Relaxed structures: Im-3 IrP3(100) on Pm-3m BaZrO3(100)

1 cell of IrP3(100) on 4 of BaZrO3(100), with [010] along [010]; the film is strained by +4.6% and +4.6% in the plane and −2.2% along its normal. The learned potential PET-MAD placed the film on the substrate, for up to three pairs of terminations. DFT then relaxed up to 6 Å on each side of the interface, with the rest of the substrate held and the rest of the film rigid, and the same atoms of each slab alone.

The interface (20 Ba, 24 Ir, 60 O, 72 P and 20 Zr atoms), relaxed in r2SCAN+rVV10:
196
Lattice="8.3894 0 0 0 8.3894 0 0 0 57.6" pbc="T T F"
O 0.002 2.095 6.969
Zr 2.095 2.093 6.997
O 4.197 2.095 6.969
Zr 6.29 2.093 6.997
O 2.101 4.192 6.97
O 6.295 4.192 6.97
O 0.002 6.289 6.969
Zr 2.095 6.288 6.997
O 4.197 6.289 6.969
Zr 6.29 6.288 6.997
O 2.101 8.387 6.97
O 6.295 8.387 6.97
Ba 4.193 4.192 8.904
Ba 8.387 4.192 8.904
Ba 4.193 8.387 8.904
Ba 8.387 8.387 8.904
O 2.1 2.096 8.98
O 6.294 2.096 8.98
O 2.1 6.29 8.98
O 6.294 6.29 8.98
O 0.001 2.095 11.09
Zr 2.095 2.096 11.1
O 4.196 2.095 11.09
Zr 6.29 2.096 11.1
O 2.1 4.194 11.092
O 6.295 4.194 11.092
O 0.001 6.289 11.09
Zr 2.095 6.291 11.1
O 4.196 6.289 11.09
Zr 6.29 6.291 11.1
O 2.1 8.388 11.092
O 6.295 8.388 11.092
Ba 0 0 13.175
Ba 4.195 0 13.175
O 2.097 2.097 13.175
O 6.292 2.097 13.175
Ba 0 4.195 13.175
Ba 4.195 4.195 13.175
O 2.097 6.292 13.175
O 6.292 6.292 13.175
O 2.097 0 15.272
O 6.292 0 15.272
O 0 2.097 15.272
Zr 2.097 2.097 15.272
O 4.195 2.097 15.272
Zr 6.292 2.097 15.272
O 2.097 4.195 15.272
O 6.292 4.195 15.272
O 0 6.292 15.272
Zr 2.097 6.292 15.272
O 4.195 6.292 15.272
Zr 6.292 6.292 15.272
Ba 0 0 17.37
Ba 4.195 0 17.37
O 2.097 2.097 17.37
O 6.292 2.097 17.37
Ba 0 4.195 17.37
Ba 4.195 4.195 17.37
O 2.097 6.292 17.37
O 6.292 6.292 17.37
O 2.097 0 19.467
O 6.292 0 19.467
O 0 2.097 19.467
Zr 2.097 2.097 19.467
O 4.195 2.097 19.467
Zr 6.292 2.097 19.467
O 2.097 4.195 19.467
O 6.292 4.195 19.467
O 0 6.292 19.467
Zr 2.097 6.292 19.467
O 4.195 6.292 19.467
Zr 6.292 6.292 19.467
O 2.113 6.292 21.523
O 6.277 6.292 21.523
O 2.021 2.1 21.611
O 6.369 2.1 21.611
Ba 0 4.241 21.559
Ba 4.195 4.238 21.569
Ba 0 8.346 21.558
Ba 4.195 8.347 21.569
O 0 6.298 23.524
O 4.195 6.289 23.593
O 2.11 0.029 23.66
O 6.28 0.029 23.66
Zr 2.075 2.099 23.657
O 4.195 2.103 23.677
Zr 6.314 2.099 23.657
O 2.1 4.169 23.665
O 6.29 4.169 23.664
Zr 2.078 6.293 23.68
Zr 6.311 6.293 23.679
O 0 2.092 23.97
Ba 4.195 4.276 25.616
O 2.035 6.297 25.647
O 6.354 6.297 25.647
Ba 4.195 8.31 25.612
Ba 0 4.446 25.934
Ba -0.001 8.153 25.927
O 2.429 2.098 25.969
O 5.962 2.097 25.967
P 1.667 2.105 27.44
P 6.72 2.105 27.44
P 4.191 5.225 28.497
P 4.191 7.398 28.501
P 1.048 6.31 28.68
P 7.335 6.31 28.68
Ir 2.137 0.082 29.097
Ir 6.247 0.082 29.096
Ir 2.138 4.152 29.099
Ir 6.244 4.152 29.098
P 8.386 0.943 29.866
P 3.053 2.116 29.896
P 5.33 2.116 29.895
P 8.386 3.29 29.864
P 2.983 5.163 31.035
P 5.398 5.162 31.035
P 2.986 7.459 31.036
P 5.4 7.458 31.034
P 8.387 0.899 32.135
P 8.385 3.335 32.132
P 3.033 2.115 32.258
P 5.351 2.117 32.257
Ir 2.097 0.019 32.997
Ir 6.287 0.017 32.994
Ir 2.092 4.213 32.996
Ir 6.29 4.216 32.995
P 4.184 5.079 33.836
P 1.158 6.309 33.775
P 7.223 6.311 33.777
P 4.198 7.535 33.834
P 1.196 0.958 34.954
P 7.168 0.979 34.956
P 1.214 3.253 34.954
P 7.183 3.272 34.955
P 4.184 5.083 36.078
P 1.16 6.307 36.141
P 7.223 6.311 36.139
P 4.198 7.544 36.078
Ir 2.095 0.021 36.915
Ir 6.287 0.019 36.916
Ir 2.092 4.212 36.915
Ir 6.291 4.214 36.918
P 3.028 2.117 37.698
P 5.353 2.115 37.696
P 8.379 0.884 37.756
P 0.004 3.341 37.755
P 2.974 5.173 38.877
P 5.391 5.153 38.875
P 5.409 7.448 38.875
P 2.988 7.467 38.875
P 8.379 0.888 39.999
P 0.004 3.35 39.999
P 3.028 2.117 40.06
P 5.354 2.113 40.061
Ir 2.097 0.019 40.838
Ir 6.287 0.017 40.835
Ir 2.092 4.213 40.837
Ir 6.29 4.216 40.836
P 1.158 6.309 41.616
P 7.223 6.311 41.618
P 4.184 5.079 41.677
P 4.198 7.535 41.675
P 1.196 0.958 42.795
P 7.168 0.979 42.797
P 1.214 3.253 42.795
P 7.183 3.272 42.796
P 4.184 5.083 43.919
P 4.198 7.544 43.919
P 1.16 6.307 43.982
P 7.223 6.311 43.98
Ir 2.095 0.021 44.756
Ir 6.287 0.019 44.757
Ir 2.092 4.212 44.756
Ir 6.291 4.214 44.758
P 8.387 0.904 45.647
P 3.034 2.12 45.555
P 5.353 2.121 45.556
P 8.386 3.33 45.608
P 3.002 5.134 46.687
P 5.368 5.133 46.685
P 3.001 7.436 46.66
P 5.376 7.434 46.658
P 8.385 0.946 47.94
P 3.046 2.096 47.927
P 5.332 2.098 47.926
P 8.388 3.308 47.871
Ir 2.135 8.318 48.51
Ir 6.246 8.318 48.506
Ir 6.301 4.248 48.633
Ir 2.077 4.252 48.641
P 1.037 6.321 48.909
P 7.343 6.317 48.903
P 4.19 5.223 49.295
P 4.191 7.388 49.251
P 0.995 3.416 50.654
P 7.377 3.412 50.651

The strained slab of Im-3 IrP3(100) alone (24 Ir and 72 P atoms), relaxed in r2SCAN+rVV10:
96
Lattice="8.3894 0 0 0 8.3894 0 0 0 38.4" pbc="T T F"
P 1.008 0.962 7.433
P 7.377 0.963 7.431
P 4.193 5.212 8.696
P 4.193 7.467 8.786
P 1.042 6.322 9.128
P 7.344 6.322 9.128
Ir 2.093 0.018 9.417
Ir 6.293 0.018 9.416
Ir 2.151 4.299 9.537
Ir 6.234 4.299 9.536
P 8.387 3.29 10.145
P 8.388 0.941 10.176
P 3.046 2.146 10.16
P 5.341 2.146 10.16
P 3.014 5.175 11.388
P 5.371 5.175 11.388
P 3.009 7.475 11.371
P 5.379 7.474 11.369
P 8.387 3.325 12.423
P -0.001 0.91 12.451
P 3.033 2.118 12.529
P 5.354 2.119 12.528
Ir 2.099 0.026 13.317
Ir 6.289 0.025 13.314
Ir 2.094 4.221 13.316
Ir 6.292 4.223 13.315
P 1.16 6.316 14.095
P 7.225 6.319 14.097
P 4.186 5.086 14.156
P 4.2 7.543 14.154
P 1.198 0.965 15.274
P 7.17 0.986 15.276
P 1.216 3.26 15.274
P 7.185 3.28 15.275
P 4.186 5.09 16.398
P 4.2 7.552 16.398
P 1.162 6.315 16.461
P 7.225 6.319 16.459
Ir 2.097 0.028 17.235
Ir 6.289 0.026 17.236
Ir 2.094 4.219 17.235
Ir 6.293 4.221 17.238
P 3.03 2.124 18.018
P 5.355 2.122 18.016
P 8.381 0.891 18.076
P 0.006 3.348 18.075
P 2.976 5.181 19.197
P 5.393 5.16 19.195
P 2.99 7.474 19.195
P 5.411 7.455 19.195
P 8.381 0.895 20.319
P 0.006 3.357 20.319
P 3.03 2.124 20.38
P 5.356 2.12 20.381
Ir 2.099 0.026 21.158
Ir 6.289 0.025 21.155
Ir 2.094 4.221 21.157
Ir 6.292 4.223 21.156
P 1.16 6.316 21.936
P 7.225 6.319 21.938
P 4.186 5.086 21.997
P 4.2 7.543 21.995
P 1.198 0.965 23.115
P 7.17 0.986 23.117
P 1.216 3.26 23.115
P 7.185 3.28 23.116
P 4.186 5.09 24.239
P 4.2 7.552 24.239
P 1.162 6.315 24.302
P 7.225 6.319 24.3
Ir 2.097 0.028 25.076
Ir 6.289 0.026 25.077
Ir 2.094 4.219 25.076
Ir 6.293 4.221 25.078
P 3.036 2.127 25.875
P 5.355 2.128 25.876
P 8.388 3.337 25.929
P -0.001 0.911 25.966
P 3.004 5.141 27.007
P 5.37 5.14 27.005
P 3.003 7.444 26.98
P 5.378 7.442 26.978
P 3.048 2.104 28.247
P 5.333 2.105 28.246
P 0 3.316 28.191
P 8.387 0.953 28.26
Ir 2.137 8.325 28.83
Ir 6.248 8.325 28.826
Ir 2.079 4.259 28.961
Ir 6.303 4.255 28.953
P 1.039 6.328 29.23
P 7.345 6.324 29.223
P 4.192 5.23 29.615
P 4.193 7.395 29.571
P 0.997 3.424 30.974
P 7.379 3.419 30.971

The interface (20 Ba, 24 Ir, 60 O, 72 P and 20 Zr atoms), relaxed in r2SCAN+rVV10:
196
Lattice="8.3894 0 0 0 8.3894 0 0 0 57.6" pbc="T T F"
O 2.089 2.092 6.979
O 6.283 2.092 6.979
O 2.089 6.287 6.979
O 6.283 6.287 6.979
Ba 0.007 0.002 7.129
Ba 4.201 0.002 7.129
Ba 0.007 4.197 7.129
Ba 4.201 4.197 7.129
Zr 2.098 2.097 9.021
O 4.193 2.091 9.047
Zr 6.293 2.097 9.021
O 8.388 2.091 9.047
O 2.095 4.192 9.047
O 6.29 4.192 9.047
Zr 2.098 6.291 9.021
O 4.193 6.285 9.047
Zr 6.293 6.291 9.021
O 8.388 6.285 9.047
O 2.095 8.387 9.047
O 6.29 8.387 9.047
Ba 0 -0.001 11.194
Ba 4.195 -0.001 11.194
O 2.097 2.096 11.171
O 6.292 2.096 11.171
Ba 0 4.194 11.194
Ba 4.195 4.194 11.194
O 2.097 6.29 11.171
O 6.292 6.29 11.171
O 2.097 0 13.261
O 6.292 0 13.261
O 0 2.097 13.261
Zr 2.097 2.097 13.261
O 4.195 2.097 13.261
Zr 6.292 2.097 13.261
O 2.097 4.195 13.261
O 6.292 4.195 13.261
O 0 6.292 13.261
Zr 2.097 6.292 13.261
O 4.195 6.292 13.261
Zr 6.292 6.292 13.261
Ba 0 0 15.358
Ba 4.195 0 15.358
O 2.097 2.097 15.358
O 6.292 2.097 15.358
Ba 0 4.195 15.358
Ba 4.195 4.195 15.358
O 2.097 6.292 15.358
O 6.292 6.292 15.358
O 2.097 0 17.456
O 6.292 0 17.456
O 0 2.097 17.456
Zr 2.097 2.097 17.456
O 4.195 2.097 17.456
Zr 6.292 2.097 17.456
O 2.097 4.195 17.456
O 6.292 4.195 17.456
O 0 6.292 17.456
Zr 2.097 6.292 17.456
O 4.195 6.292 17.456
Zr 6.292 6.292 17.456
Ba 0 0 19.553
Ba 4.195 0 19.553
O 2.097 2.097 19.553
O 6.292 2.097 19.553
Ba 0 4.195 19.553
Ba 4.195 4.195 19.553
O 2.097 6.292 19.553
O 6.292 6.292 19.553
O 0 2.038 21.634
Zr 2.111 2.114 21.644
O 4.195 2.137 21.599
Zr 6.28 2.114 21.644
O 2.051 4.2 21.587
O 6.339 4.2 21.587
Zr 2.111 6.287 21.644
O 4.195 6.264 21.599
Zr 6.28 6.287 21.645
O 0 6.364 21.633
O 2.138 0.006 21.7
O 6.252 0.006 21.7
Ba 0.001 0.012 23.623
Ba 0.001 4.206 23.637
Ba 4.197 0.014 23.758
O 2.153 2.239 23.761
O 6.238 2.238 23.762
Ba 4.196 4.202 23.799
O 2.149 6.17 23.762
O 6.241 6.171 23.763
O 0 2.374 25.433
O 0 6.037 25.447
O 1.978 0.014 25.491
O 6.41 0.014 25.492
O 4.193 2.015 25.703
O 4.193 6.405 25.703
Zr 2.047 1.977 25.801
Zr 6.351 1.978 25.804
Zr 2.046 6.438 25.8
Zr 6.35 6.437 25.802
O 2.409 4.209 26.036
O 5.977 4.209 26.038
P 2.941 4.216 27.579
P 5.44 4.215 27.579
P 8.38 7.272 28.048
P 8.381 1.176 28.051
P 3.158 0.031 28.572
P 5.218 0.03 28.573
Ir 2.104 2.23 28.976
Ir 6.271 2.229 28.978
Ir 2.099 6.223 28.975
Ir 6.275 6.222 28.977
P 1.136 4.228 29.808
P 7.239 4.227 29.809
P 4.186 5.422 29.847
P 4.188 3.035 29.852
P 1.188 1.184 30.869
P 7.191 1.185 30.87
P 1.187 7.271 30.867
P 7.188 7.271 30.867
P 4.189 3.01 32.075
P 1.151 4.231 32.145
P 7.225 4.23 32.146
P 4.187 5.453 32.071
Ir 2.089 2.133 32.868
Ir 6.289 2.135 32.87
Ir 2.092 6.331 32.868
Ir 6.284 6.329 32.869
P 5.35 0.035 33.649
P 3.026 0.037 33.651
P 0.001 1.261 33.707
P 8.377 7.194 33.709
P 2.971 3.094 34.83
P 5.388 3.074 34.828
P 2.985 5.388 34.828
P 5.406 5.369 34.827
P 3.026 0.037 36.013
P 5.352 0.033 36.014
P 0.001 1.27 35.952
P 8.376 7.199 35.952
Ir 2.089 2.134 36.79
Ir 6.287 2.136 36.789
Ir 2.094 6.329 36.791
Ir 6.284 6.327 36.788
P 4.182 2.999 37.629
P 1.155 4.23 37.569
P 7.22 4.232 37.571
P 4.196 5.456 37.628
P 1.212 1.174 38.748
P 7.18 1.193 38.748
P 1.194 7.268 38.748
P 7.166 7.289 38.75
P 4.181 3.004 39.872
P 1.157 4.228 39.935
P 7.22 4.232 39.933
P 4.196 5.465 39.872
Ir 2.089 2.133 40.709
Ir 6.289 2.135 40.711
Ir 2.092 6.331 40.709
Ir 6.284 6.329 40.71
P 3.026 0.037 41.492
P 5.35 0.035 41.49
P 0.001 1.261 41.548
P 8.377 7.194 41.55
P 2.971 3.094 42.671
P 5.388 3.074 42.668
P 2.985 5.388 42.669
P 5.406 5.369 42.668
P 0.001 1.27 43.792
P 8.376 7.199 43.792
P 3.026 0.037 43.853
P 5.352 0.033 43.855
Ir 2.089 2.134 44.631
Ir 6.287 2.136 44.63
Ir 2.094 6.329 44.632
Ir 6.284 6.327 44.629
P 1.156 4.237 45.429
P 7.226 4.235 45.428
P 4.189 3.019 45.52
P 4.189 5.445 45.482
P 1.179 1.16 46.531
P 7.193 1.162 46.533
P 1.171 7.248 46.558
P 7.194 7.25 46.56
P 4.19 5.424 47.744
P 4.187 3.062 47.813
P 1.134 4.214 47.8
P 7.238 4.212 47.8
Ir 2.049 2.044 48.38
Ir 6.327 2.044 48.383
Ir 2.104 6.363 48.506
Ir 6.269 6.367 48.514
P 3.145 0.043 48.777
P 5.229 0.047 48.783
P 8.383 1.114 49.125
P 8.382 7.338 49.169
P 3.179 5.527 50.524
P 5.187 5.532 50.527
